Relaxed point defects in Bi2GeO5 (Cmc21)

Each is one defect in a periodic cell, named by the atoms that it adds and removes. Nearby atoms may have rearranged, and its site needn't be the most stable one. Unless it was free, the lattice is the bulk crystal's, which may come from another functional.

F in place of one O atom (Bi16FGe8O39, charge +1), loosely relaxed in r2SCAN:
64
Lattice="-7.8613 2.7598 5.4013 7.8613 -2.7598 5.4013 0 11.0392 0" pbc="T T T"
O 0.02 2.234 0.203
O -0.001 7.776 0.217
Ge 0.018 3.765 1.175
Ge -0.012 9.295 1.195
O -0.02 3.266 2.905
O 0.053 8.772 2.92
O -1.529 0.932 3.605
O 1.503 0.911 3.557
O -1.522 6.445 3.577
O 1.535 6.446 3.634
Ge -0.002 1.735 3.888
Ge -0.002 7.246 3.895
Bi -5.189 12.53 4.028
Bi -2.667 4.299 4.117
Bi -5.214 7.059 4.102
Bi 5.215 7.068 4.101
Bi -2.62 9.842 4.095
Bi 2.68 9.814 4.103
Bi 5.283 1.53 4.205
Bi 2.584 4.371 4.153
O 3.957 0.071 5.326
O -3.97 2.807 5.29
O 3.954 2.845 5.277
O 3.897 5.616 5.332
O -3.9 8.343 5.321
O 3.962 8.359 5.331
O -3.915 11.101 5.318
O -3.899 5.614 5.356
O 0.006 2.275 5.611
O -0.086 7.777 5.624
O 6.343 1.793 6.236
O -1.53 4.62 6.28
O 1.502 4.624 6.269
O 6.326 7.337 6.312
O -6.35 7.37 6.269
O -1.534 10.109 6.31
O 1.529 10.092 6.29
O -6.364 12.892 6.268
Ge -0.015 3.803 6.588
Ge -0.002 9.314 6.599
Bi -5.316 3.835 6.734
Bi -2.607 6.839 6.693
Bi 5.23 -1.534 6.792
Bi -2.656 1.223 6.8
Bi 2.655 1.217 6.801
Bi 5.171 4.013 6.803
Bi 2.657 6.778 6.825
Bi -5.183 9.494 6.791
O 3.92 -0.086 8.004
O -3.97 2.696 7.994
O 3.933 2.688 8.015
F -3.91 5.456 7.987
O 3.911 5.455 8.022
O -3.943 8.157 8.008
O 3.956 8.215 8.025
O -3.918 10.959 8.025
O 0.009 3.27 8.315
O 0.007 8.769 8.321
O -1.519 0.929 8.986
O 1.538 0.921 8.977
O -1.518 6.426 8.967
O 1.537 6.449 9.01
Ge 0.012 1.722 9.267
Ge -0.002 7.236 9.292

F in place of one O atom (Bi16FGe8O39, charge -1), loosely relaxed in r2SCAN:
64
Lattice="-7.8613 2.7598 5.4013 7.8613 -2.7598 5.4013 0 11.0392 0" pbc="T T T"
O -0.015 7.774 0.18
Ge -0.016 9.299 1.162
Ge -0.232 3.572 1.364
O -0.004 8.768 2.89
O -1.51 6.423 3.561
O 1.545 6.478 3.608
O -1.524 0.999 3.72
O 1.487 0.997 3.688
Bi -5.181 7.008 3.938
Ge 0 7.244 3.873
Bi 5.261 1.559 4.034
Bi -2.599 4.29 4.138
Bi 2.586 4.299 4.101
Bi 5.187 7.044 4.061
Bi -2.677 9.827 4.076
Bi 2.663 9.852 4.076
Bi -5.234 12.604 4.058
Ge -0.012 1.708 4.282
O 0.014 3.511 4.336
O 3.95 2.84 5.245
O 3.998 0.039 5.287
O -3.998 2.868 5.282
O -3.957 5.597 5.284
O 3.921 5.607 5.284
O -3.98 8.332 5.268
O 3.95 8.362 5.29
O -3.967 11.078 5.303
O -7.801 5.091 5.394
O -0.042 7.785 5.599
O -0.009 1.776 6.126
O 6.399 1.956 6.067
O -1.579 4.482 6.274
O 1.574 4.515 6.274
F -6.46 7.346 6.344
O 6.322 7.338 6.275
O -1.559 10.092 6.295
O 1.522 10.085 6.261
O -6.363 12.869 6.262
Ge 0.006 3.646 6.358
Ge -0.016 9.316 6.574
Bi 5.239 3.92 6.711
Bi 5.212 -1.539 6.778
Bi -2.642 1.238 6.79
Bi 2.652 1.202 6.769
Bi -5.251 4.01 6.778
Bi -2.692 6.75 6.755
Bi 2.645 6.722 6.754
Bi -5.153 9.563 6.752
O 3.919 -0.113 7.981
O -3.988 2.7 7.978
O 3.92 2.724 7.978
O -3.947 5.458 7.955
O 3.91 5.452 7.985
O -3.923 8.242 7.961
O 3.938 8.196 7.991
O -3.944 10.971 7.999
O 0.039 3.358 8.207
O 0.011 8.789 8.3
O 1.498 0.9 8.832
O -1.529 0.957 8.857
O -1.557 6.496 8.944
O 1.509 6.444 8.951
Ge 0.002 1.804 9.104
Ge -0.009 7.244 9.255

F in place of one O atom (Bi16FGe8O39, atomic moments summing to 0.7 μB), loosely relaxed in r2SCAN:
64
Lattice="-7.8613 2.7598 5.4013 7.8613 -2.7598 5.4013 0 11.0392 0" pbc="T T T"
O -0.056 7.77 0.204
F 1.212 4.508 1.117
Ge -0.008 9.297 1.181
Ge -0.336 3.48 1.33
O -0.028 8.778 2.911
O 0.087 3.325 3.16
O -1.529 0.917 3.642
O 1.511 0.887 3.623
O -1.523 6.431 3.58
O 1.556 6.51 3.623
Ge -0.007 7.245 3.888
Ge 0.003 1.703 3.98
Bi -5.187 7.044 4.003
Bi 5.195 1.558 4.069
Bi -2.679 4.308 4.098
Bi 2.628 4.334 4.086
Bi 5.222 7.064 4.112
Bi -2.644 9.825 4.102
Bi 2.652 9.809 4.085
Bi -5.221 12.565 4.065
O 3.95 0.049 5.304
O -3.958 2.821 5.296
O 3.923 2.843 5.298
O -3.965 5.583 5.314
O 3.936 5.602 5.325
O -3.988 8.327 5.33
O 3.927 8.33 5.303
O -3.927 11.085 5.352
O -7.512 5.036 5.492
O -0.056 7.784 5.617
O 0.009 2.161 5.732
O 6.325 1.931 6.227
O 1.495 4.611 6.24
O -1.554 4.538 6.267
O 6.35 7.374 6.277
O -1.517 10.139 6.302
O 1.536 10.082 6.256
O -6.328 12.826 6.278
Ge -0.006 3.778 6.57
Ge -0.002 9.314 6.587
Bi 5.212 -1.505 6.793
Bi 2.63 1.197 6.754
Bi -2.638 1.262 6.794
Bi -5.213 3.971 6.793
Bi 5.205 3.973 6.765
Bi -2.683 6.754 6.776
Bi 2.661 6.772 6.775
Bi -5.144 9.597 6.791
O 3.924 -0.063 8.006
O -3.933 2.687 8.017
O 3.873 2.734 8.025
O 3.887 5.445 8.012
O -3.957 5.471 7.999
O -3.937 8.237 7.998
O 3.939 8.196 8.046
O -3.906 10.977 8
O 0.059 3.278 8.3
O 0.018 8.791 8.317
O 1.462 0.789 8.816
O -1.546 6.468 8.948
O -1.553 1 9.012
O 1.507 6.444 8.992
Ge 0.032 1.717 9.223
Ge -0.016 7.246 9.277

One O vacancy (Bi16Ge8O39, charge +2), relaxed in r2SCAN:
63
Lattice="-7.8613 2.7598 5.4013 7.8613 -2.7598 5.4013 0 11.0392 0" pbc="T T T"
O 0.053 2.204 0.211
O 0.001 7.76 0.199
Ge 0.018 3.742 1.169
Ge -0.022 9.277 1.175
O -0.057 3.277 2.906
O 0.089 8.769 2.896
O 1.496 0.933 3.565
O -1.544 0.95 3.633
O 1.533 6.429 3.623
O -1.545 6.49 3.608
Ge -0.014 1.75 3.904
Ge 0.005 7.255 3.878
Bi -5.184 12.511 4.014
Bi -5.236 7.082 4.114
Bi 5.239 7.079 4.138
Bi 2.695 9.83 4.118
Bi -2.596 9.877 4.071
Bi 5.325 1.525 4.232
Bi -2.69 4.312 4.185
Bi 2.535 4.389 4.183
O 3.952 2.855 5.201
O 3.998 0.071 5.343
O -4.003 2.807 5.291
O 3.872 5.625 5.323
O -3.871 8.353 5.299
O 3.972 8.371 5.339
O -3.913 11.096 5.314
O -3.895 5.616 5.518
O -0.006 2.288 5.629
O -0.049 7.808 5.602
O 6.333 1.75 6.193
O -6.388 12.907 6.238
O 1.506 4.619 6.284
O -1.523 4.652 6.3
O 6.31 7.314 6.308
O -6.378 7.383 6.252
O -1.525 10.105 6.315
O 1.556 10.111 6.299
Ge -0.021 3.812 6.611
Bi -2.508 6.949 6.585
Ge 0.021 9.334 6.602
Bi -5.37 3.782 6.723
Bi 5.234 -1.506 6.798
Bi -2.661 1.202 6.801
Bi 2.648 1.208 6.826
Bi 5.139 4.035 6.821
Bi 2.644 6.79 6.819
Bi -5.177 9.455 6.807
O 3.93 -0.084 8.016
O -3.974 2.741 7.999
O 3.924 2.699 8.042
O 3.896 5.465 8.015
O -3.961 7.996 7.958
O 3.954 8.224 8.022
O -3.92 10.933 8.032
O -0.002 3.277 8.341
O 0.03 8.749 8.308
O -1.531 6.411 8.919
O -1.524 0.919 9.001
O 1.536 0.915 8.954
O 1.527 6.411 9.008
Ge 0.013 1.711 9.267
Ge -0.014 7.212 9.275

One O vacancy (Bi16Ge8O39, charge +1, atomic moments summing to 0.7 μB), loosely relaxed in r2SCAN:
63
Lattice="-7.8613 2.7598 5.4013 7.8613 -2.7598 5.4013 0 11.0392 0" pbc="T T T"
O 0.079 2.205 0.203
O 0.081 7.826 0.238
Ge 0.003 3.75 1.153
Ge -0.007 9.334 1.222
O -0.041 3.254 2.888
O 0.075 8.803 2.94
O 1.501 0.906 3.547
O -1.522 6.455 3.526
O -1.538 0.928 3.609
O 1.516 6.451 3.633
Ge -0.008 1.725 3.876
Ge -0.017 7.261 3.898
Bi -5.185 12.53 4.02
Bi -2.681 4.308 4.095
Bi -5.208 7.068 4.115
Bi 5.206 7.057 4.102
Bi -2.618 9.815 4.128
Bi 2.685 9.822 4.11
Bi 5.26 1.554 4.158
Bi 2.517 4.412 4.167
O 3.918 2.857 5.214
O 3.98 0.077 5.311
O -3.983 2.808 5.281
O -3.943 5.569 5.339
O 3.869 5.618 5.343
O -3.913 8.328 5.347
O 3.959 8.356 5.341
O -3.919 11.096 5.329
O 0.036 2.256 5.603
O -0.04 7.776 5.625
O 6.318 1.749 6.187
O -1.529 4.576 6.254
O 1.496 4.62 6.276
O 6.31 7.33 6.328
O -6.375 7.379 6.262
O -1.504 10.147 6.299
O 1.544 10.083 6.282
O -6.381 12.969 6.272
Ge -0.014 3.779 6.583
Ge 0.003 9.307 6.594
Bi -5.306 3.833 6.729
Bi 5.242 -1.531 6.799
Bi -2.642 1.214 6.797
Bi 2.651 1.206 6.78
Bi 5.164 4.022 6.779
Bi 2.653 6.799 6.837
Bi -5.188 9.487 6.787
Bi -2.674 6.703 6.851
O 3.921 -0.088 7.999
O -3.951 2.724 7.993
O 3.926 2.695 7.974
O 3.925 5.462 8.023
O 3.962 8.221 8.039
O -3.91 10.968 8.028
O -3.979 8.171 8.056
O -0.008 3.262 8.316
O 0.022 8.787 8.324
O 1.534 0.908 8.937
O -1.521 0.921 8.994
O 1.565 6.47 9.026
O -1.484 6.455 9.073
Ge 0.015 1.708 9.263
Ge 0.036 7.271 9.321

One Bi vacancy (Bi15Ge8O40, charge -3), loosely relaxed in r2SCAN:
63
Lattice="-7.8613 2.7598 5.4013 7.8613 -2.7598 5.4013 0 11.0392 0" pbc="T T T"
O -0.087 2.245 0.245
O -0.093 7.715 0.221
Ge 0.011 3.761 1.219
Ge -0.017 9.277 1.157
O 0.131 3.222 2.941
O -0.068 8.815 2.912
O -1.399 0.859 3.493
O 1.519 6.486 3.539
O -1.508 6.475 3.57
Ge 0.052 1.717 3.946
Ge 0.006 7.276 3.872
Bi 5.128 1.507 3.95
Bi 2.706 4.23 4.007
Bi 5.19 7.086 4.036
Bi 2.648 9.931 3.953
O 1.627 1.004 4.067
Bi -2.714 4.265 4.125
Bi -5.186 7.015 4.088
Bi -2.661 9.822 4.076
Bi -5.246 12.681 4.191
O -3.861 5.689 5.246
O 3.92 0.051 5.331
O -3.808 2.74 5.273
O 3.898 2.777 5.334
O 3.956 5.554 5.277
O -3.97 8.387 5.285
O 3.926 8.363 5.26
O -3.929 11.096 5.297
O -0.226 2.333 5.635
O 0.041 7.756 5.617
O -6.403 7.404 6.217
O 6.351 7.352 6.216
O -1.496 10.082 6.235
O 1.499 4.562 6.34
O -6.303 12.702 6.299
O 6.317 1.776 6.431
O -1.559 4.642 6.388
O 1.557 10.056 6.351
Ge -0.039 3.816 6.646
Ge 0.014 9.294 6.591
Bi 2.622 1.195 6.71
Bi -2.701 1.335 6.749
Bi -5.226 9.557 6.742
Bi 5.166 -1.514 6.754
Bi 5.227 3.884 6.785
Bi -2.671 6.735 6.772
Bi 2.7 6.715 6.752
O 3.916 -0.048 7.989
O 3.905 2.664 8.008
O 3.938 5.418 7.999
O 3.956 8.182 7.969
O -3.983 8.257 7.968
O -3.952 10.982 7.957
O -3.77 2.651 8.134
O -3.912 5.594 8.086
O -0.049 8.79 8.33
O -0.052 3.243 8.362
O -1.452 0.834 8.987
O 1.549 0.963 9.009
O -1.474 6.413 8.958
O 1.562 6.509 8.974
Ge 0.009 1.708 9.339
Ge 0.013 7.245 9.28

One Bi vacancy (Bi15Ge8O40, charge -2, atomic moments summing to 0.9 μB), loosely relaxed in r2SCAN:
63
Lattice="-7.8613 2.7598 5.4013 7.8613 -2.7598 5.4013 0 11.0392 0" pbc="T T T"
O -0.048 2.199 0.231
O -0.134 7.707 0.214
Ge 0.009 3.732 1.168
Ge -0.027 9.262 1.16
O 0.072 3.237 2.906
O -0.07 8.8 2.914
O -1.407 0.861 3.505
O -1.485 6.423 3.529
O 1.543 6.501 3.559
Ge 0.049 1.733 3.925
Ge 0.007 7.257 3.866
O 1.626 1.021 4.024
Bi 5.1 1.591 4.034
Bi 2.687 4.293 4.018
Bi 5.196 7.108 4.043
Bi 2.69 9.971 3.962
Bi -5.213 7.036 4.107
Bi -2.645 9.813 4.064
Bi -2.725 4.266 4.162
Bi -5.229 12.669 4.23
O 3.944 0.092 5.343
O -3.812 2.731 5.319
O 3.866 2.807 5.349
O 3.952 5.57 5.3
O -3.873 5.702 5.26
O -3.96 8.381 5.295
O 3.921 8.39 5.267
O -3.905 11.085 5.289
O -0.232 2.353 5.618
O -0.015 7.736 5.609
O -6.419 7.414 6.208
O 6.354 7.359 6.217
O -1.481 10.102 6.23
O 6.302 1.721 6.263
O -1.561 4.667 6.335
O 1.565 10.012 6.33
O -6.299 12.66 6.311
O 1.497 4.561 6.356
Ge -0.053 3.834 6.64
Ge 0.01 9.271 6.582
Bi -2.639 1.281 6.734
Bi -5.206 9.584 6.742
Bi 5.193 -1.518 6.794
Bi 2.605 1.187 6.765
Bi 5.19 3.925 6.81
Bi -2.677 6.745 6.762
Bi 2.688 6.729 6.766
O 3.913 -0.06 8.009
O 3.896 2.652 8.011
O 3.938 5.416 8.006
O 3.969 8.165 7.968
O -3.982 8.282 7.978
O -3.949 11.027 7.958
O -3.899 5.615 8.117
O -3.637 2.712 8.175
O -0.102 8.723 8.31
O -0.145 3.25 8.361
O -1.434 0.799 8.949
O -1.433 6.296 8.942
O 1.547 0.967 8.974
O 1.592 6.517 9.004
Ge 0.002 1.702 9.317
Ge 0.019 7.202 9.291

One Ge vacancy (Bi16Ge7O40, charge -4), loosely relaxed in r2SCAN:
63
Lattice="-7.8613 2.7598 5.4013 7.8613 -2.7598 5.4013 0 11.0392 0" pbc="T T T"
O -0.075 1.897 0.216
O -0.079 7.817 0.241
Ge -0.005 9.352 1.197
O 0.012 8.816 2.925
O -1.469 1.045 3.585
O 1.5 0.97 3.613
O -1.532 6.473 3.564
O 1.52 6.506 3.556
O 0.058 3.539 3.734
Ge -0.013 7.267 3.867
Bi -2.585 4.276 4.038
Bi 2.501 4.287 4.022
Bi 5.144 7.032 4.016
Bi -2.665 9.813 3.999
Bi 2.72 9.81 4.042
Bi -5.144 12.582 4.018
Ge 0.029 1.834 4.086
Bi -5.305 7.074 4.243
Bi 5.323 1.589 4.269
O 3.805 2.882 5.244
O -3.887 11.128 5.229
O 3.981 0.039 5.276
O -3.984 2.89 5.252
O -3.896 5.585 5.287
O 3.833 5.664 5.255
O -3.801 8.369 5.28
O 4.011 8.387 5.298
O -0.043 7.781 5.597
O 0.031 1.964 5.937
O 6.086 1.945 6.234
O -1.537 4.45 6.298
O 1.475 4.545 6.264
O -6.047 7.407 6.266
O 6.323 7.379 6.348
O 1.559 10.037 6.313
O -1.502 10.127 6.268
O -6.34 12.861 6.255
Ge -0.001 3.66 6.615
Ge 0.001 9.312 6.581
Bi 5.411 -1.467 6.73
Bi 5.218 3.853 6.736
Bi -5.29 9.352 6.7
Bi -2.664 1.235 6.779
Bi 2.676 1.212 6.793
Bi -5.286 4.051 6.777
Bi -2.718 6.716 6.789
Bi 2.725 6.773 6.781
O -4.024 2.661 7.927
O 4 8.261 7.947
O 3.989 -0.076 7.985
O 3.913 2.669 8
O -3.988 5.473 7.987
O -3.897 8.26 7.991
O -3.921 10.996 8.024
O 3.887 5.547 8.064
O -0.022 8.771 8.309
O 0.029 3.251 8.389
O -1.498 0.855 8.79
O 1.514 0.863 8.828
O -1.543 6.485 9.022
O 1.517 6.502 9.084
Ge -0.003 1.649 9.311
Ge -0.021 7.273 9.326

One Ge vacancy (Bi16Ge7O40, charge -3, atomic moments summing to 0.9 μB), loosely relaxed in r2SCAN:
63
Lattice="-7.8613 2.7598 5.4013 7.8613 -2.7598 5.4013 0 11.0392 0" pbc="T T T"
O -0.071 1.917 0.228
O -0.08 7.798 0.231
Ge 0.004 9.332 1.192
O 0.058 8.769 2.913
O 1.51 0.931 3.596
O -1.455 1.133 3.572
O 1.512 6.432 3.579
O -1.534 6.461 3.551
O 0.233 3.554 3.675
Ge -0.012 7.239 3.877
Bi 5.163 7.054 4.03
Bi -2.651 9.823 4.022
Bi 2.717 9.801 4.038
Bi -5.145 12.573 4.019
Ge 0.076 1.846 4.071
Bi -2.63 4.277 4.056
Bi 2.506 4.317 4.076
Bi 5.259 1.556 4.155
Bi -5.322 7.094 4.234
O 3.832 2.886 5.248
O -3.882 11.134 5.237
O 3.973 0.043 5.258
O -3.993 2.892 5.251
O -3.91 5.585 5.292
O 3.847 5.665 5.281
O -3.806 8.38 5.291
O 4.019 8.385 5.307
O -0.043 7.769 5.598
O 0.04 1.997 5.908
O 5.909 1.874 6.24
O -6.105 7.448 6.223
O -6.336 12.855 6.249
O -1.527 4.466 6.295
O 1.49 4.54 6.268
O 1.564 10.03 6.311
O -1.495 10.13 6.264
O 6.336 7.372 6.358
Ge 0.003 3.672 6.63
Ge 0.004 9.307 6.578
Bi 5.427 -1.448 6.727
Bi -5.305 9.361 6.697
Bi -2.659 1.235 6.782
Bi 2.672 1.194 6.805
Bi 5.199 3.914 6.777
Bi -5.321 4.035 6.767
Bi -2.742 6.722 6.793
Bi 2.751 6.814 6.8
O -4.018 2.672 7.931
O 3.989 -0.072 7.988
O 3.916 2.675 8.007
O -4.023 5.476 7.997
O -3.953 8.23 8.016
O 4.021 8.269 7.962
O -3.91 10.991 8.026
O 3.915 5.545 8.06
O -0.028 8.766 8.305
O 0.017 3.248 8.394
O -1.501 0.853 8.812
O 1.515 0.865 8.836
O -1.529 6.45 9.011
O 1.536 6.514 9.071
Ge -0.002 1.649 9.324
Ge -0.018 7.263 9.311

One interstitial O atom (Bi16Ge8O41, charge -2), loosely relaxed in r2SCAN:
65
Lattice="-7.8613 2.7598 5.4013 7.8613 -2.7598 5.4013 0 11.0392 0" pbc="T T T"
O -0.128 2.292 0.241
Ge -0.047 3.803 1.24
O 1.597 10.099 1.168
Ge 0.073 9.131 1.337
O -0.088 7.319 1.711
O 0.011 3.249 2.962
O 0.043 9.17 3.281
O -1.553 0.941 3.579
O -1.659 6.518 3.649
O 1.551 6.491 3.633
Ge -0.046 7.333 3.633
O 1.551 0.976 3.688
Ge -0.023 1.704 3.922
Bi -5.229 7.053 4.043
Bi -2.686 9.833 4.029
Bi 5.195 1.574 4.108
Bi -2.669 4.331 4.102
Bi 2.649 4.285 4.083
Bi 2.611 9.806 4.06
Bi 5.245 7.002 4.158
Bi -5.315 12.568 4.229
O -7.227 11.158 5.033
O 3.944 0.047 5.343
O 3.866 2.764 5.34
O -3.938 5.613 5.344
O 3.9 5.566 5.291
O -3.958 8.329 5.297
O 3.944 8.32 5.304
O -3.951 11.138 5.294
O -3.94 2.861 5.372
O -0.064 7.658 5.493
O -0.106 2.245 5.646
O -1.522 10.159 6.075
O 1.486 10.065 6.16
O 1.535 4.501 6.266
O -1.518 4.636 6.319
O 6.365 7.106 6.327
O -6.386 7.342 6.305
Ge -0.048 9.231 6.335
O 6.254 1.801 6.434
Ge -0.023 3.787 6.602
Bi 2.573 6.713 6.72
Bi -2.693 6.808 6.73
Bi 5.105 -1.529 6.812
Bi -2.669 1.18 6.791
Bi 2.677 1.219 6.787
Bi -5.21 3.96 6.837
Bi 5.281 3.989 6.825
Bi -5.312 9.491 6.87
O 3.922 -0.06 8.022
O 3.845 5.447 7.984
O -3.895 5.473 8.027
O -3.965 8.185 8.001
O 3.798 8.221 8.002
O -0.216 8.688 8.02
O -3.907 10.934 8.007
O -3.888 2.748 8.067
O 3.887 2.684 8.052
O -0.037 3.262 8.33
O 1.314 6.261 8.719
O -1.492 0.873 8.977
O 1.537 0.999 9.105
Ge -0.001 7.327 9.187
Ge -0.021 1.742 9.323
O -1.589 6.619 9.362

One interstitial O atom (Bi16Ge8O41, charge -1, atomic moments summing to 0.9 μB), loosely relaxed in r2SCAN:
65
Lattice="-7.8613 2.7598 5.4013 7.8613 -2.7598 5.4013 0 11.0392 0" pbc="T T T"
O -0.116 2.277 0.241
O 1.624 10.117 1.136
Ge -0.043 3.792 1.237
Ge 0.098 9.174 1.32
O -0.074 7.372 1.667
O 0.029 3.238 2.958
O 0.111 9.176 3.279
O -1.559 0.94 3.564
O -1.639 6.525 3.606
O 1.544 6.472 3.602
Ge -0.031 7.337 3.622
O 1.548 0.957 3.689
Ge -0.026 1.696 3.918
Bi -5.222 7.053 4.048
Bi -2.699 9.844 4.037
Bi 5.21 1.582 4.134
Bi 2.642 4.268 4.081
Bi -2.65 4.351 4.108
Bi 2.605 9.823 4.078
Bi 5.226 7.003 4.154
Bi -5.282 12.591 4.256
O -7.192 11.183 4.99
O 3.862 2.76 5.35
O -3.916 5.629 5.347
O 3.886 5.566 5.289
O -3.941 8.344 5.292
O 3.921 8.318 5.317
O -3.952 11.147 5.302
O 3.935 0.052 5.365
O -3.932 2.877 5.383
O -0.069 7.65 5.474
O -0.113 2.237 5.641
O -1.515 10.172 6.05
O 1.493 10.029 6.162
O 1.536 4.497 6.26
O -1.511 4.631 6.328
O 6.385 7.128 6.318
O -6.384 7.341 6.301
Ge -0.06 9.22 6.324
O 6.256 1.79 6.434
Ge -0.018 3.774 6.602
Bi 2.539 6.694 6.722
Bi -2.675 6.809 6.747
Bi 5.093 -1.531 6.831
Bi -2.671 1.191 6.812
Bi 2.669 1.235 6.796
Bi 5.269 3.997 6.804
Bi -5.199 3.984 6.854
Bi -5.324 9.475 6.864
O 3.889 -0.07 8.047
O -3.877 5.474 8.039
O 3.846 5.453 7.981
O -3.965 8.187 8.002
O 3.756 8.238 8.034
O -0.294 8.659 7.997
O -3.942 10.946 8.024
O -3.901 2.744 8.084
O 3.889 2.682 8.053
O 0.002 3.227 8.326
O 1.299 6.249 8.711
O -1.518 0.879 8.976
O 1.513 0.927 9.11
Ge -0.008 7.322 9.172
Ge -0.03 1.717 9.33
O -1.588 6.616 9.412

One interstitial Bi atom (Bi17Ge8O40, charge +5), loosely relaxed in r2SCAN:
65
Lattice="-7.8613 2.7598 5.4013 7.8613 -2.7598 5.4013 0 11.0392 0" pbc="T T T"
O 1.235 4.517 0.925
Ge 0.019 3.23 1.215
Bi -0.384 6.057 1.189
Ge 0.066 9.559 1.283
O 0.194 2.99 2.97
O -0.035 8.909 2.972
O -1.379 6.394 3.444
O 1.526 0.67 3.542
O 1.51 6.581 3.483
O -1.551 1.005 3.853
Bi 2.456 4.477 3.918
Ge 0 7.368 3.937
Ge 0.102 1.527 4.038
Bi 5.032 1.496 4.04
Bi 2.628 9.727 3.961
Bi -2.558 9.923 4.043
Bi -2.708 4.274 4.104
Bi 5.282 7.146 4.114
Bi -5.328 7.151 4.133
Bi -5.198 12.528 4.097
O -3.913 5.691 5.24
O 3.798 0.026 5.328
O 3.5 2.611 5.319
O -3.981 2.88 5.272
O 3.822 5.554 5.295
O -3.873 8.361 5.331
O 3.95 8.354 5.329
O -3.881 11.166 5.314
O -7.538 4.667 5.482
O -7.606 10.925 5.531
O -0.017 7.85 5.648
O 0.516 2.079 5.765
O -1.568 4.135 6.106
O 1.396 4.78 6.143
O -1.537 10.246 6.192
O 1.498 10.181 6.208
O 6.375 7.508 6.342
O 6.361 1.37 6.41
Ge 0.073 3.728 6.546
O -6.189 12.967 6.461
Ge -0.061 9.413 6.555
Bi 2.547 1.081 6.73
Bi -2.55 1.354 6.728
Bi 4.555 4.033 6.676
Bi -2.764 6.868 6.698
Bi -4.979 9.733 6.727
Bi 5.141 -1.509 6.756
Bi -5.209 3.961 6.827
Bi 2.545 6.871 6.775
O 3.367 2.681 7.948
O 3.83 -0.06 7.986
O 3.741 5.48 7.995
O -3.898 8.299 7.986
O 3.914 8.279 8.036
O -3.802 11.04 7.971
O -3.877 2.734 8.053
O -3.895 5.575 8.051
O -0.279 8.811 8.237
O 0.072 3.326 8.318
O 1.288 0.724 8.474
O -1.619 1.035 8.981
O 1.583 6.651 8.952
Ge -0.023 1.715 9.113
Ge 0.055 7.417 9.285
O -1.208 6.29 9.788

One interstitial Bi atom (Bi17Ge8O40, charge +3), loosely relaxed in r2SCAN:
65
Lattice="-7.8613 2.7598 5.4013 7.8613 -2.7598 5.4013 0 11.0392 0" pbc="T T T"
O 0.074 1.837 0.179
O 1.261 4.422 0.866
O -1.491 4.218 1.039
Bi -0.256 6.061 1.135
O 1.639 10.24 1.143
Ge -0.02 3.23 1.241
Ge 0.042 9.566 1.267
O -0.086 8.865 2.937
O 0.155 3.024 2.983
O -1.302 6.306 3.331
O 1.566 6.598 3.508
O -1.58 0.944 3.624
O 1.518 0.78 3.77
Ge 0.021 7.327 3.891
Bi -2.765 4.286 4.019
Bi 2.552 4.383 3.979
Bi 2.642 9.791 4.022
Bi -2.582 9.927 3.991
Bi 5.068 1.493 4.056
Ge -0.007 1.569 4.053
Bi -5.242 7.093 4.064
Bi 5.245 7.11 4.108
Bi -5.216 12.579 4.07
O 3.883 0.03 5.305
O 3.728 2.807 5.27
O -4.001 2.903 5.29
O 3.83 5.603 5.289
O -3.937 5.658 5.273
O -3.843 8.326 5.297
O 3.932 8.352 5.301
O -3.869 11.149 5.296
O -7.535 10.999 5.446
O -0.193 7.777 5.588
O -0.018 2.191 5.743
O -1.402 10.349 6.047
O 1.43 4.664 6.192
O -1.614 4.496 6.339
O 6.325 7.45 6.339
O 1.586 9.893 6.365
Ge -0.061 9.34 6.496
Ge -0.032 3.804 6.605
Bi 5.116 -1.475 6.743
Bi 2.501 1.134 6.74
Bi -2.572 1.34 6.731
Bi 4.719 4.125 6.68
Bi -2.705 6.763 6.693
Bi 2.543 6.894 6.724
Bi -4.924 9.677 6.719
Bi -5.205 3.977 6.821
O 3.872 -0.039 8.026
O -3.908 2.747 8.042
O 3.698 2.744 8.034
O -3.91 5.535 8.039
O 3.755 5.525 7.96
O -3.869 8.263 7.998
O 3.873 8.277 7.99
O -3.805 11.014 7.957
O -0.496 8.7 8.132
O 0.09 3.263 8.356
O 1.408 0.742 8.813
O -1.595 0.968 8.894
O 1.553 6.653 8.883
Ge -0.02 1.658 9.175
Ge 0.048 7.431 9.243
O -1.186 6.293 9.811

One interstitial Ge atom (Bi16Ge9O40, charge +4), relaxed in r2SCAN:
65
Lattice="-7.8613 2.7598 5.4013 7.8613 -2.7598 5.4013 0 11.0392 0" pbc="T T T"
O 0.137 2.186 0.239
O 0.181 7.57 0.232
Ge 0.121 3.744 1.17
Ge 0.096 9.108 1.156
O -3.579 10.879 2.549
O 3.807 -0.014 2.648
O 3.808 2.724 2.668
O -3.027 8.381 2.685
O 0.516 3.222 2.863
O 0.085 8.759 2.905
O -1.289 6.16 3.461
O 1.414 0.722 3.595
O -1.59 1.318 3.665
Ge 0.062 1.8 3.924
Ge -0.046 7.274 3.905
Bi 5.126 1.469 4
Bi 2.756 4.253 4.1
O 1.61 6.701 4.076
Bi -5.113 7.171 4.1
Bi 2.568 9.823 4.125
Bi -5.349 12.563 4.076
Bi -2.766 4.213 4.153
Bi -2.477 9.962 4.309
O -4.114 2.839 5.321
O 3.918 2.759 5.311
O -4.01 5.604 5.342
O -3.843 8.453 5.346
O 3.886 0.012 5.357
O 4.21 8.174 5.437
O -4 11.136 5.36
O -0.331 7.899 5.622
O 0.182 2.27 5.664
O 3.718 5.613 5.77
O -6.369 7.45 6.024
O 1.123 4.79 6.102
O 6.42 7.133 6.187
O -6.392 12.853 6.166
O 1.469 10.058 6.29
Bi 1.834 6.745 6.37
O 6.305 1.508 6.467
O -1.788 4.282 6.584
Bi -2.789 1.483 6.708
Ge -0.134 3.724 6.682
Ge 4.704 6.833 6.717
Ge -0.071 9.377 6.719
O -1.596 10.224 6.74
Bi 5.263 -1.195 6.792
Bi 2.593 1.232 6.804
Bi 5.437 3.655 6.832
Bi -5.37 4.005 6.822
Bi -2.689 6.681 6.848
Bi -5.093 9.576 6.789
O 3.888 -0.066 8.048
O 3.958 2.664 8.031
O -3.931 11.113 8.004
O -3.86 8.254 8.094
O 0.298 3.254 8.364
O 0.015 8.718 8.401
O 1.447 6.321 8.722
O 1.434 0.744 8.922
O -1.58 1.143 9.004
O -1.572 6.391 9.045
Bi -2.404 10.074 9.094
Ge 0.046 1.734 9.306
Ge -0.006 7.122 9.288
